Relaxed structures: Fm-3m CaF2(110) on Pnnm CaBr2(110)

6 cells of CaF2(110) on 3 of CaBr2(110), with [1-1-1] along [1-10]; the film is strained by +1.5% and −2.2% in the plane and +0.3% along its normal. The learned potential PET-MAD placed the film on the substrate, for up to three pairs of terminations. DFT then relaxed up to 6 Å on each side of the interface, with the rest of the substrate held and the rest of the film rigid, and the same atoms of each slab alone.

The strained slab of Fm-3m CaF2(110) alone (60 Ca and 120 F atoms), relaxed in r2SCAN+rVV10:
180
Lattice="0 9.5426 0 -12.9992 0 0 0 0 30.72" pbc="T T F"
F -11.629 1.392 6.706
F -5.13 1.392 6.706
F -9.398 3.092 6.704
F -2.897 3.093 6.705
F -7.295 4.573 6.706
F -0.796 4.572 6.707
F -11.562 6.274 6.706
F -5.063 6.274 6.705
F -9.463 7.752 6.706
F -2.963 7.753 6.707
F -7.23 9.455 6.705
F -0.73 9.455 6.706
Ca -7.263 2.242 6.866
Ca -0.764 2.242 6.866
Ca -9.429 5.422 6.866
Ca -2.93 5.423 6.866
Ca -11.597 8.604 6.866
Ca -5.097 8.604 6.866
Ca -10.513 2.242 8.561
Ca -4.014 2.243 8.56
Ca -12.68 5.423 8.561
Ca -6.18 5.424 8.561
Ca -8.347 8.604 8.56
Ca -1.847 8.604 8.562
F -8.344 1.436 8.656
F -1.844 1.436 8.656
F -12.682 3.049 8.656
F -6.183 3.05 8.656
F -10.51 4.616 8.656
F -4.011 4.617 8.656
F -8.349 6.23 8.656
F -1.85 6.23 8.656
F -12.677 7.797 8.656
F -6.177 7.797 8.656
F -10.516 9.411 8.656
F -4.016 9.411 8.656
F -11.585 1.438 10.546
F -5.086 1.438 10.546
F -9.44 3.049 10.546
F -2.941 3.049 10.546
F -7.252 4.619 10.546
F -0.753 4.619 10.546
F -11.607 6.23 10.546
F -5.107 6.23 10.546
F -9.419 7.8 10.546
F -2.919 7.8 10.546
F -7.274 9.411 10.546
F -0.774 9.411 10.546
Ca -7.263 2.244 10.578
Ca -0.764 2.244 10.578
Ca -9.43 5.424 10.578
Ca -2.93 5.424 10.578
Ca -11.596 8.605 10.578
Ca -5.097 8.605 10.578
F -8.336 1.44 12.474
F -1.836 1.44 12.474
Ca -10.514 2.244 12.474
Ca -4.014 2.244 12.474
F -12.69 3.05 12.474
F -6.19 3.05 12.474
F -10.502 4.62 12.474
F -4.003 4.62 12.474
Ca -12.68 5.425 12.474
Ca -6.181 5.425 12.474
F -8.357 6.231 12.474
F -1.857 6.231 12.474
F -12.669 7.801 12.474
F -6.169 7.801 12.474
Ca -8.347 8.606 12.474
Ca -1.848 8.606 12.474
F -10.524 9.412 12.474
F -4.024 9.412 12.474
F -11.585 1.44 14.399
F -5.086 1.44 14.399
Ca -7.264 2.244 14.399
Ca -0.764 2.244 14.399
F -9.44 3.05 14.399
F -2.941 3.05 14.399
F -7.253 4.62 14.399
F -0.753 4.62 14.399
Ca -9.431 5.425 14.399
Ca -2.931 5.425 14.399
F -11.607 6.231 14.399
F -5.107 6.231 14.399
F -9.419 7.801 14.399
F -2.919 7.801 14.399
Ca -11.597 8.606 14.399
Ca -5.098 8.606 14.399
F -7.274 9.412 14.399
F -0.774 9.412 14.399
F -8.336 1.44 16.324
F -1.836 1.44 16.324
Ca -10.514 2.244 16.324
Ca -4.014 2.244 16.324
F -12.69 3.05 16.324
F -6.19 3.05 16.324
F -10.502 4.62 16.324
F -4.003 4.62 16.324
Ca -12.68 5.425 16.324
Ca -6.181 5.425 16.324
F -8.357 6.231 16.324
F -1.857 6.231 16.324
F -12.669 7.801 16.324
F -6.169 7.801 16.324
Ca -8.347 8.606 16.324
Ca -1.848 8.606 16.324
F -10.524 9.412 16.324
F -4.024 9.412 16.324
F -11.585 1.44 18.249
F -5.086 1.44 18.249
Ca -7.264 2.244 18.249
Ca -0.764 2.244 18.249
F -9.44 3.05 18.249
F -2.941 3.05 18.249
F -7.253 4.62 18.249
F -0.753 4.62 18.249
Ca -9.431 5.425 18.249
Ca -2.931 5.425 18.249
F -11.607 6.231 18.249
F -5.107 6.231 18.249
F -9.419 7.801 18.249
F -2.919 7.801 18.249
Ca -11.597 8.606 18.249
Ca -5.098 8.606 18.249
F -7.274 9.412 18.249
F -0.774 9.412 18.249
F -8.332 1.439 20.185
F -1.832 1.439 20.185
Ca -10.514 2.243 20.152
Ca -4.014 2.243 20.152
F -12.69 3.049 20.185
F -6.19 3.049 20.185
F -10.498 4.62 20.185
F -3.999 4.62 20.185
Ca -12.68 5.424 20.152
Ca -6.18 5.424 20.152
F -8.357 6.23 20.185
F -1.857 6.23 20.185
F -12.665 7.801 20.185
F -6.165 7.801 20.185
Ca -8.347 8.605 20.152
Ca -1.847 8.605 20.152
F -10.523 9.411 20.185
F -4.024 9.411 20.185
F -11.593 1.434 22.076
F -5.094 1.434 22.076
F -9.432 3.048 22.075
F -2.932 3.048 22.075
F -7.26 4.614 22.076
F -0.76 4.614 22.076
F -11.598 6.229 22.075
F -5.099 6.229 22.075
F -9.427 7.795 22.076
F -2.927 7.795 22.076
F -7.265 9.41 22.075
F -0.766 9.41 22.075
Ca -7.264 2.24 22.175
Ca -0.765 2.24 22.175
Ca -9.431 5.421 22.175
Ca -2.931 5.421 22.175
Ca -11.597 8.602 22.175
Ca -5.098 8.602 22.175
Ca -10.513 2.239 23.861
Ca -4.013 2.239 23.861
Ca -12.679 5.42 23.861
Ca -6.18 5.42 23.861
Ca -8.346 8.601 23.861
Ca -1.847 8.601 23.861
F -8.38 1.387 24.036
F -1.881 1.387 24.036
F -12.641 3.094 24.043
F -6.142 3.094 24.043
F -10.547 4.568 24.036
F -4.047 4.568 24.036
F -8.308 6.275 24.043
F -1.809 6.275 24.043
F -12.713 7.749 24.036
F -6.214 7.749 24.036
F -10.475 9.456 24.043
F -3.975 9.456 24.043
